Relaxed structures from a DFT study of CF3COOH adsorbed on bare anatase TiO2(101)

They can include metastable forms and reference structures, such as a clean host or a free molecule. Learned potentials proposed many of the starting structures, and made any amorphous part.

A slab (C2F3HO98Ti48), relaxed in r2SCAN+rVV10 with the first 36 atoms held:
152
Lattice="11.3252 0 0 0 10.2475 0 0 0 34" pbc="T T F"
O 3.773 1.525 5
O 7.548 1.525 5
O 11.323 1.525 5
O 1.885 6.649 5
O 5.661 6.649 5
O 9.436 6.649 5
O 1.886 3.627 5.66
O 5.661 3.627 5.66
O 9.436 3.627 5.66
O 3.773 8.751 5.66
O 7.548 8.751 5.66
O 11.323 8.751 5.66
Ti 3.774 3.12 5.878
Ti 7.549 3.12 5.878
Ti 11.324 3.12 5.878
Ti 1.886 8.243 5.878
Ti 5.661 8.243 5.878
Ti 9.436 8.243 5.878
Ti 3.773 0.345 6.408
Ti 7.548 0.345 6.408
Ti 11.323 0.345 6.408
O 3.773 5.083 6.402
O 7.548 5.083 6.402
O 11.323 5.083 6.402
Ti 1.885 5.469 6.408
Ti 5.66 5.469 6.408
Ti 9.435 5.469 6.408
O 1.886 10.207 6.402
O 5.661 10.207 6.402
O 9.436 10.207 6.402
O 3.773 2.171 7.378
O 7.549 2.171 7.378
O 11.324 2.171 7.378
O 1.886 7.295 7.378
O 5.661 7.295 7.378
O 9.436 7.295 7.378
O 3.773 10.167 8.45
O 11.323 10.166 8.448
O 1.887 5.038 8.452
O 5.66 5.035 8.461
O 9.434 5.038 8.452
O 7.549 10.167 8.451
Ti 3.773 1.673 9.318
Ti 7.546 1.674 9.318
Ti 11.323 1.672 9.319
Ti 1.886 6.792 9.321
Ti 5.661 6.778 9.32
Ti 9.437 6.793 9.321
O 1.886 2.072 9.371
O 5.66 2.071 9.373
O 9.434 2.072 9.37
O 3.775 7.19 9.371
O 7.547 7.19 9.371
O 11.323 7.192 9.369
O 11.323 3.565 9.95
O 1.886 8.689 9.936
O 5.661 8.688 9.934
O 9.435 8.688 9.938
O 3.774 3.564 9.953
O 7.547 3.564 9.953
Ti 5.66 3.946 10.022
Ti 1.886 3.952 9.996
Ti 9.435 3.952 9.995
Ti 3.777 9.07 9.986
Ti 7.544 9.07 9.985
Ti 11.324 9.074 9.986
O 3.777 0.612 10.844
O 7.542 0.613 10.845
O 11.322 0.61 10.839
O 1.884 5.734 10.844
O 9.437 5.734 10.844
O 5.662 5.728 10.852
O 3.779 8.655 11.947
O 1.891 3.531 11.967
O 5.66 3.517 11.997
O 9.428 3.531 11.965
O 0 8.657 11.953
O 7.544 8.657 11.951
Ti 3.773 0.201 12.797
Ti 7.544 0.207 12.793
Ti 11.322 0.196 12.804
Ti 1.885 5.314 12.817
Ti 5.659 5.287 12.821
Ti 9.44 5.314 12.816
O 1.885 0.586 12.855
O 5.659 0.581 12.88
O 9.432 0.585 12.855
O 3.776 5.695 12.857
O 7.547 5.696 12.861
O 11.324 5.697 12.862
O 11.321 2.077 13.424
O 1.885 7.196 13.422
O 5.662 7.193 13.432
O 9.437 7.196 13.421
O 3.772 2.065 13.472
O 7.546 2.065 13.469
Ti 1.883 2.475 13.495
Ti 9.436 2.475 13.492
Ti -0.001 7.6 13.478
Ti 3.779 7.588 13.465
Ti 7.544 7.583 13.461
Ti 5.658 2.459 13.577
O 3.76 9.345 14.328
O 7.555 9.348 14.337
O 11.319 9.354 14.339
O 1.891 4.237 14.358
O 5.659 4.235 14.379
O 9.434 4.235 14.356
O 1.839 1.999 15.435
O 9.469 1.995 15.434
O 3.767 7.104 15.414
O 7.566 7.109 15.418
O 11.323 7.106 15.428
O 5.661 1.989 15.517
Ti 3.765 8.971 16.33
Ti 7.531 8.997 16.313
O 5.66 9.348 16.336
Ti 1.891 3.824 16.405
Ti 5.654 3.8 16.418
Ti 9.439 3.822 16.402
O 3.775 4.215 16.413
O 7.546 4.225 16.402
O 11.322 4.213 16.407
Ti 11.317 8.935 16.388
O 1.871 9.332 16.361
O 9.435 9.33 16.364
Ti 1.868 1.043 16.932
Ti 9.449 1.041 16.93
Ti 0.001 6.167 16.934
Ti 3.779 6.19 16.931
Ti 7.546 6.162 16.906
O 7.571 0.542 17.104
O 3.741 0.556 17.068
Ti 5.648 1.035 17.109
O 11.317 0.522 17.178
O 1.889 5.673 17.156
O 5.663 5.686 17.154
O 9.43 5.672 17.157
O 1.89 2.645 17.808
O 9.427 2.644 17.806
O 3.785 7.811 17.777
O 7.502 7.798 17.803
O 11.317 7.769 17.803
O 5.667 2.684 17.868
O 5.566 0.049 19.011
H 6.688 8.118 18.952
O 5.987 8.207 19.731
C 5.323 9.298 19.68
F 3.091 9.977 20.049
C 4.112 9.346 20.64
F 3.71 8.138 21.011
F 4.454 10.041 21.735

A slab (C2F3HO98Ti48), relaxed in r2SCAN+rVV10 with the first 36 atoms held:
152
Lattice="11.3252 0 0 0 10.2475 0 0 0 34" pbc="T T F"
O 3.773 1.525 5
O 7.548 1.525 5
O 11.323 1.525 5
O 1.885 6.649 5
O 5.661 6.649 5
O 9.436 6.649 5
O 1.886 3.627 5.66
O 5.661 3.627 5.66
O 9.436 3.627 5.66
O 3.773 8.751 5.66
O 7.548 8.751 5.66
O 11.323 8.751 5.66
Ti 3.774 3.12 5.878
Ti 7.549 3.12 5.878
Ti 11.324 3.12 5.878
Ti 1.886 8.243 5.878
Ti 5.661 8.243 5.878
Ti 9.436 8.243 5.878
Ti 3.773 0.345 6.408
Ti 7.548 0.345 6.408
Ti 11.323 0.345 6.408
O 3.773 5.083 6.402
O 7.548 5.083 6.402
O 11.323 5.083 6.402
Ti 1.885 5.469 6.408
Ti 5.66 5.469 6.408
Ti 9.435 5.469 6.408
O 1.886 10.207 6.402
O 5.661 10.207 6.402
O 9.436 10.207 6.402
O 3.773 2.171 7.378
O 7.549 2.171 7.378
O 11.324 2.171 7.378
O 1.886 7.295 7.378
O 5.661 7.295 7.378
O 9.436 7.295 7.378
O 5.661 5.043 8.45
O 9.436 5.042 8.448
O 1.885 5.043 8.45
O 0 10.162 8.452
O 3.774 10.158 8.461
O 7.547 10.162 8.452
Ti 3.773 1.654 9.32
Ti 7.548 1.668 9.321
Ti 11.322 1.669 9.321
Ti 1.887 6.798 9.318
Ti 5.66 6.796 9.319
Ti 9.436 6.796 9.32
O 1.887 2.067 9.372
O 5.659 2.066 9.371
O 9.436 2.068 9.369
O 0 7.196 9.37
O 3.773 7.195 9.373
O 7.548 7.196 9.37
O 3.773 3.565 9.933
O 7.547 3.565 9.936
O 11.324 3.565 9.938
O 9.436 8.689 9.95
Ti 1.89 3.946 9.984
Ti 5.657 3.946 9.986
Ti 9.435 3.95 9.986
O 1.887 8.688 9.953
O 5.66 8.688 9.954
Ti 3.774 9.069 10.022
Ti 7.548 9.076 9.996
Ti 11.324 9.076 9.994
O 7.55 0.61 10.844
O 11.322 0.61 10.844
O 1.892 5.736 10.845
O 5.656 5.736 10.844
O 9.437 5.734 10.839
O 3.772 0.604 10.853
O 5.655 3.531 11.947
O 1.889 3.533 11.95
O 9.434 3.533 11.952
O 3.774 8.64 11.997
O 0.006 8.654 11.965
O 7.542 8.654 11.967
Ti 3.774 0.162 12.821
Ti 7.548 0.189 12.817
Ti 11.318 0.19 12.815
Ti 1.89 5.331 12.792
Ti 5.661 5.324 12.797
Ti 9.437 5.319 12.804
O 1.887 0.572 12.861
O 5.658 0.571 12.858
O 9.435 0.573 12.862
O 0.002 5.709 12.855
O 3.774 5.704 12.88
O 7.548 5.71 12.855
O 3.771 2.07 13.432
O 7.548 2.072 13.422
O 11.321 2.072 13.42
O 9.437 7.2 13.424
Ti 1.89 2.459 13.46
Ti 5.655 2.464 13.465
Ti 9.434 2.476 13.478
O 1.887 7.189 13.469
O 5.661 7.188 13.472
Ti 7.55 7.598 13.495
Ti 11.322 7.598 13.492
Ti 3.776 7.582 13.577
O 1.879 4.223 14.336
O 5.673 4.222 14.328
O 9.44 4.23 14.338
O 0 9.359 14.356
O 3.775 9.358 14.379
O 7.543 9.36 14.358
O 1.866 1.985 15.417
O 5.665 1.98 15.414
O 9.435 1.982 15.427
O 7.593 7.122 15.436
O 11.289 7.119 15.434
O 3.772 7.112 15.517
Ti 5.668 3.846 16.331
Ti 1.901 3.874 16.31
O 3.773 4.224 16.336
Ti 9.441 3.811 16.387
O 7.562 4.208 16.361
O 11.323 4.207 16.364
Ti 3.779 8.923 16.418
Ti 7.542 8.947 16.405
Ti 11.319 8.945 16.402
O 1.887 9.349 16.402
O 5.658 9.338 16.413
O 9.437 9.337 16.406
Ti 1.886 1.038 16.905
Ti 9.432 1.043 16.933
Ti 5.654 1.065 16.931
Ti 7.564 6.166 16.932
Ti 11.308 6.165 16.931
O 1.863 5.665 17.104
O 5.692 5.679 17.07
Ti 3.784 6.157 17.111
O 0.003 0.548 17.156
O 7.544 0.549 17.155
O 3.77 0.562 17.154
O 9.441 5.645 17.178
O 9.441 2.645 17.803
O 1.932 2.675 17.801
O 5.65 2.685 17.777
O 0.007 7.767 17.806
O 7.543 7.768 17.807
O 3.765 7.807 17.868
H 2.74 2.996 18.94
O 3.867 5.179 19.013
O 3.437 3.089 19.728
C 4.099 4.18 19.686
F 6.332 4.842 20.074
C 5.296 4.233 20.663
F 5.68 3.027 21.062
F 4.947 4.951 21.74

A slab (C2F3HO98Ti48), relaxed in r2SCAN+rVV10 with the first 36 atoms held:
152
Lattice="11.3252 0 0 0 10.2475 0 0 0 34" pbc="T T F"
O 3.773 1.525 5
O 7.548 1.525 5
O 11.323 1.525 5
O 1.885 6.649 5
O 5.661 6.649 5
O 9.436 6.649 5
O 1.886 3.627 5.66
O 5.661 3.627 5.66
O 9.436 3.627 5.66
O 3.773 8.751 5.66
O 7.548 8.751 5.66
O 11.323 8.751 5.66
Ti 3.774 3.12 5.878
Ti 7.549 3.12 5.878
Ti 11.324 3.12 5.878
Ti 1.886 8.243 5.878
Ti 5.661 8.243 5.878
Ti 9.436 8.243 5.878
Ti 3.773 0.345 6.408
Ti 7.548 0.345 6.408
Ti 11.323 0.345 6.408
O 3.773 5.083 6.402
O 7.548 5.083 6.402
O 11.323 5.083 6.402
Ti 1.885 5.469 6.408
Ti 5.66 5.469 6.408
Ti 9.435 5.469 6.408
O 1.886 10.207 6.402
O 5.661 10.207 6.402
O 9.436 10.207 6.402
O 3.773 2.171 7.378
O 7.549 2.171 7.378
O 11.324 2.171 7.378
O 1.886 7.295 7.378
O 5.661 7.295 7.378
O 9.436 7.295 7.378
O 7.548 10.166 8.448
O 11.324 10.167 8.45
O 1.885 5.035 8.461
O 5.659 5.038 8.452
O 9.437 5.038 8.452
O 3.774 10.167 8.451
Ti -0.001 1.672 9.318
Ti 3.772 1.674 9.318
Ti 7.549 1.672 9.319
Ti 1.886 6.778 9.32
Ti 5.662 6.793 9.321
Ti 9.436 6.792 9.321
O 1.886 2.071 9.373
O 5.66 2.072 9.37
O 9.436 2.072 9.37
O 0 7.189 9.371
O 3.773 7.19 9.371
O 7.549 7.192 9.369
O 7.548 3.565 9.95
O 1.887 8.688 9.933
O 5.66 8.688 9.938
O 9.437 8.689 9.936
O -0.001 3.564 9.953
O 3.772 3.564 9.953
Ti 1.885 3.946 10.022
Ti 5.661 3.952 9.994
Ti 9.436 3.952 9.996
Ti 0.003 9.07 9.985
Ti 3.77 9.069 9.984
Ti 7.549 9.074 9.986
O 0.003 0.612 10.844
O 3.768 0.613 10.845
O 7.547 0.61 10.839
O 5.663 5.734 10.844
O 9.435 5.734 10.844
O 1.888 5.728 10.852
O 0.004 8.655 11.947
O 1.885 3.517 11.996
O 5.653 3.53 11.965
O 9.443 3.53 11.966
O 3.77 8.657 11.95
O 7.551 8.656 11.952
Ti 3.77 0.206 12.792
Ti 7.548 0.195 12.804
Ti 11.324 0.201 12.797
Ti 1.885 5.286 12.821
Ti 5.666 5.314 12.815
Ti 9.436 5.313 12.817
O 1.885 0.58 12.88
O 5.658 0.585 12.855
O 9.436 0.586 12.855
O 0.002 5.695 12.857
O 3.773 5.695 12.861
O 7.55 5.697 12.862
O 7.547 2.076 13.423
O 1.888 7.193 13.431
O 5.663 7.196 13.42
O 9.437 7.195 13.422
O 3.772 2.065 13.469
O 11.323 2.064 13.472
Ti 5.663 2.474 13.491
Ti 9.434 2.474 13.495
Ti 0.005 7.587 13.465
Ti 3.77 7.583 13.461
Ti 7.55 7.599 13.477
Ti 1.884 2.458 13.576
O 3.781 9.347 14.336
O 11.311 9.345 14.328
O 7.545 9.353 14.338
O 1.885 4.234 14.379
O 5.66 4.235 14.356
O 9.442 4.237 14.358
O 5.695 1.994 15.434
O 9.391 1.998 15.436
O 3.793 7.108 15.417
O 7.55 7.106 15.427
O 11.319 7.103 15.413
O 1.888 1.988 15.517
Ti 3.759 8.996 16.312
Ti 11.317 8.97 16.33
O 1.887 9.348 16.335
Ti 1.88 3.799 16.418
Ti 5.665 3.821 16.402
Ti 9.443 3.823 16.405
O 0.002 4.214 16.413
O 3.773 4.224 16.402
O 7.548 4.212 16.407
Ti 7.544 8.934 16.387
O 5.662 9.33 16.363
O 9.423 9.331 16.361
Ti 5.676 1.04 16.93
Ti 9.421 1.042 16.931
Ti 0.006 6.189 16.93
Ti 3.773 6.161 16.906
Ti 7.553 6.166 16.933
O 3.797 0.541 17.104
O 11.293 0.555 17.068
Ti 1.876 1.033 17.108
O 7.543 0.521 17.178
O 1.89 5.685 17.154
O 5.657 5.671 17.156
O 9.441 5.672 17.155
O 5.653 2.643 17.806
O 9.442 2.643 17.808
O 0.011 7.809 17.776
O 3.729 7.798 17.802
O 7.543 7.768 17.803
O 1.894 2.683 17.868
O 1.79 0.048 19.01
H 2.915 8.119 18.954
O 2.215 8.208 19.733
C 1.55 9.298 19.681
F 10.643 9.973 20.051
C 0.341 9.347 20.643
F 11.268 8.139 21.02
F 0.683 10.047 21.734

A slab (C2F3HO98Ti48), relaxed in r2SCAN+rVV10 with the first 36 atoms held:
152
Lattice="11.3252 0 0 0 10.2475 0 0 0 34" pbc="T T F"
O 3.773 1.525 5
O 7.548 1.525 5
O 11.323 1.525 5
O 1.885 6.649 5
O 5.661 6.649 5
O 9.436 6.649 5
O 1.886 3.627 5.66
O 5.661 3.627 5.66
O 9.436 3.627 5.66
O 3.773 8.751 5.66
O 7.548 8.751 5.66
O 11.323 8.751 5.66
Ti 3.774 3.12 5.878
Ti 7.549 3.12 5.878
Ti 11.324 3.12 5.878
Ti 1.886 8.243 5.878
Ti 5.661 8.243 5.878
Ti 9.436 8.243 5.878
Ti 3.773 0.345 6.408
Ti 7.548 0.345 6.408
Ti 11.323 0.345 6.408
O 3.773 5.083 6.402
O 7.548 5.083 6.402
O 11.323 5.083 6.402
Ti 1.885 5.469 6.408
Ti 5.66 5.469 6.408
Ti 9.435 5.469 6.408
O 1.886 10.207 6.402
O 5.661 10.207 6.402
O 9.436 10.207 6.402
O 3.773 2.171 7.378
O 7.549 2.171 7.378
O 11.324 2.171 7.378
O 1.886 7.295 7.378
O 5.661 7.295 7.378
O 9.436 7.295 7.378
O 1.886 5.043 8.449
O 9.436 5.042 8.448
O 5.661 5.043 8.45
O 0 10.162 8.452
O 3.773 10.158 8.461
O 7.547 10.162 8.452
Ti 3.773 1.654 9.32
Ti 7.549 1.669 9.321
Ti 11.324 1.668 9.321
Ti 1.886 6.796 9.319
Ti 5.659 6.798 9.318
Ti 9.436 6.796 9.32
O 1.888 2.066 9.372
O 5.66 2.066 9.371
O 9.436 2.068 9.369
O 3.773 7.195 9.373
O 7.547 7.196 9.37
O 11.324 7.196 9.37
O -0.001 3.565 9.936
O 3.774 3.564 9.933
O 7.548 3.565 9.937
Ti 1.89 3.946 9.985
Ti 5.657 3.946 9.984
Ti 9.437 3.95 9.985
O 1.886 8.688 9.953
O 5.66 8.687 9.953
O 9.436 8.689 9.95
Ti 3.773 9.069 10.022
Ti 7.548 9.076 9.994
Ti 11.324 9.076 9.996
O 7.55 0.61 10.844
O 11.322 0.61 10.844
O 1.89 5.736 10.843
O 5.655 5.736 10.845
O 9.435 5.734 10.839
O 3.775 0.604 10.852
O 1.891 3.531 11.947
O 5.657 3.533 11.95
O 9.438 3.532 11.952
O 3.773 8.64 11.997
O 0.004 8.654 11.967
O 7.541 8.654 11.965
Ti 3.772 0.162 12.821
Ti 7.553 0.19 12.815
Ti 11.324 0.189 12.817
Ti 1.886 5.324 12.797
Ti 5.657 5.33 12.792
Ti 9.435 5.319 12.804
O 1.889 0.571 12.857
O 5.66 0.571 12.861
O 9.437 0.573 12.862
O 3.773 5.704 12.88
O 7.545 5.708 12.855
O 11.324 5.709 12.855
O 3.775 2.069 13.431
O 7.55 2.072 13.42
O 11.324 2.072 13.422
O 9.434 7.2 13.424
Ti 1.892 2.463 13.465
Ti 5.657 2.459 13.46
Ti 9.438 2.476 13.477
O 1.885 7.188 13.472
O 5.659 7.188 13.469
Ti 7.55 7.598 13.492
Ti 11.321 7.598 13.495
Ti 3.771 7.582 13.576
O 1.873 4.221 14.328
O 5.668 4.223 14.336
O 9.432 4.23 14.338
O 0.004 9.36 14.358
O 3.772 9.358 14.379
O 7.547 9.358 14.356
O 1.881 1.98 15.413
O 5.68 1.984 15.417
O 9.437 1.982 15.427
O 7.582 7.118 15.434
O 11.278 7.122 15.435
O 3.775 7.112 15.517
Ti 1.879 3.846 16.33
Ti 5.646 3.872 16.312
O 3.774 4.223 16.336
Ti 9.431 3.811 16.387
O 7.549 4.206 16.364
O 11.31 4.208 16.361
Ti 0.004 8.947 16.405
Ti 3.767 8.922 16.418
Ti 7.552 8.944 16.402
O 1.889 9.338 16.413
O 5.66 9.348 16.402
O 9.435 9.336 16.406
Ti 5.66 1.037 16.905
Ti 9.44 1.043 16.933
Ti 1.893 1.065 16.93
Ti 7.563 6.164 16.93
Ti 11.307 6.166 16.931
O 1.855 5.679 17.068
O 5.684 5.665 17.104
Ti 3.762 6.156 17.108
O 0.002 0.548 17.155
O 7.544 0.547 17.156
O 3.777 0.561 17.154
O 9.43 5.645 17.178
O 9.43 2.644 17.803
O 1.898 2.685 17.776
O 5.616 2.674 17.801
O 0.004 7.767 17.807
O 7.54 7.767 17.806
O 3.781 7.806 17.868
H 4.801 2.995 18.952
O 3.677 5.172 19.011
O 4.102 3.084 19.732
C 3.437 4.173 19.681
F 1.203 4.845 20.052
C 2.229 4.222 20.645
F 1.833 3.014 21.024
F 2.57 4.924 21.734

A slab (C2F3HO98Ti48), relaxed in r2SCAN+rVV10 with the first 36 atoms held:
152
Lattice="11.3252 0 0 0 10.2475 0 0 0 34" pbc="T T F"
O 3.773 1.525 5
O 7.548 1.525 5
O 11.323 1.525 5
O 1.885 6.649 5
O 5.661 6.649 5
O 9.436 6.649 5
O 1.886 3.627 5.66
O 5.661 3.627 5.66
O 9.436 3.627 5.66
O 3.773 8.751 5.66
O 7.548 8.751 5.66
O 11.323 8.751 5.66
Ti 3.774 3.12 5.878
Ti 7.549 3.12 5.878
Ti 11.324 3.12 5.878
Ti 1.886 8.243 5.878
Ti 5.661 8.243 5.878
Ti 9.436 8.243 5.878
Ti 3.773 0.345 6.408
Ti 7.548 0.345 6.408
Ti 11.323 0.345 6.408
O 3.773 5.083 6.402
O 7.548 5.083 6.402
O 11.323 5.083 6.402
Ti 1.885 5.469 6.408
Ti 5.66 5.469 6.408
Ti 9.435 5.469 6.408
O 1.886 10.207 6.402
O 5.661 10.207 6.402
O 9.436 10.207 6.402
O 3.773 2.171 7.378
O 7.549 2.171 7.378
O 11.324 2.171 7.378
O 1.886 7.295 7.378
O 5.661 7.295 7.378
O 9.436 7.295 7.378
O 1.886 5.042 8.448
O 5.66 5.042 8.453
O 9.435 5.043 8.453
O 3.776 10.164 8.451
O 7.55 10.158 8.463
O 11.322 10.163 8.451
Ti 3.774 1.671 9.319
Ti 7.546 1.656 9.309
Ti 11.322 1.673 9.32
Ti 1.887 6.795 9.319
Ti 5.662 6.792 9.321
Ti 9.438 6.794 9.32
O 1.885 2.07 9.367
O 5.663 2.068 9.373
O 9.432 2.067 9.373
O 3.775 7.195 9.371
O 7.55 7.195 9.373
O 11.324 7.196 9.37
O 3.775 3.566 9.94
O 7.547 3.565 9.938
O 11.321 3.566 9.937
O 1.887 8.689 9.949
Ti 1.886 3.949 9.986
Ti 9.43 3.948 9.993
Ti 5.665 3.95 9.996
O 5.663 8.687 9.95
O 9.436 8.688 9.953
Ti -0.001 9.077 9.992
Ti 3.776 9.075 9.994
Ti 7.549 9.058 10.027
O 3.77 0.613 10.842
O 7.542 0.607 10.849
O 11.323 0.614 10.841
O 1.887 5.733 10.838
O 5.672 5.738 10.848
O 9.429 5.74 10.848
O 1.883 3.533 11.952
O 5.66 3.537 11.961
O 9.432 3.538 11.954
O 7.551 8.645 12.007
O 3.792 8.659 11.959
O 11.315 8.662 11.961
Ti 3.769 0.199 12.809
Ti 7.542 0.183 12.776
Ti 11.32 0.202 12.81
O 9.429 0.584 12.848
Ti 1.892 5.319 12.803
Ti 5.661 5.323 12.814
Ti 9.441 5.325 12.805
O 1.881 0.581 12.856
O 5.66 0.578 12.866
O 3.779 5.705 12.859
O 7.553 5.72 12.892
O 11.323 5.71 12.86
O 3.771 2.077 13.428
O 7.543 2.078 13.432
O 11.32 2.077 13.428
O 1.891 7.206 13.395
Ti 1.884 2.479 13.483
Ti 5.664 2.474 13.488
Ti 9.424 2.466 13.476
O 5.663 7.195 13.474
O 9.441 7.191 13.491
Ti 0.004 7.603 13.483
Ti 3.772 7.604 13.489
Ti 7.549 7.561 13.603
O 1.89 4.232 14.337
O 5.676 4.235 14.347
O 9.428 4.226 14.336
O 3.752 9.361 14.344
O 7.556 9.396 14.373
O 11.303 9.369 14.352
O 1.884 1.981 15.433
O 5.639 2.001 15.435
O 9.443 1.989 15.421
O 0.105 7.138 15.417
O 3.74 7.118 15.427
O 7.532 7.19 15.555
Ti 9.474 3.843 16.344
Ti 7.531 9.021 16.277
Ti 1.903 3.8 16.392
Ti 5.633 3.832 16.384
O 0.028 4.194 16.353
O 3.768 4.209 16.351
O 7.547 4.25 16.431
Ti 3.761 8.957 16.385
Ti 11.304 8.961 16.384
O 1.867 9.337 16.396
O 5.64 9.376 16.351
O 9.424 9.353 16.395
Ti 1.876 1.039 16.943
Ti 5.642 1.065 16.948
Ti 9.427 1.078 16.948
Ti 0.034 6.159 16.891
Ti 3.76 6.181 16.937
O 9.498 5.693 16.97
O 7.536 0.594 17.113
O 5.622 5.67 17.133
Ti 7.542 6.051 17.128
O 3.756 0.542 17.166
O 11.314 0.54 17.165
O 1.895 5.644 17.18
O 1.893 2.645 17.807
O 5.633 2.674 17.801
O 9.456 2.687 17.78
O 3.76 7.789 17.79
O 11.239 7.754 17.8
O 7.458 7.991 17.889
O 7.841 6.151 18.985
H 9.747 7.82 18.98
C 7.849 7.512 19.171
O 9.021 8.054 19.592
F 5.599 7.361 19.911
F 6.577 9.286 20.11
C 6.764 7.954 20.185
F 7.114 7.646 21.429
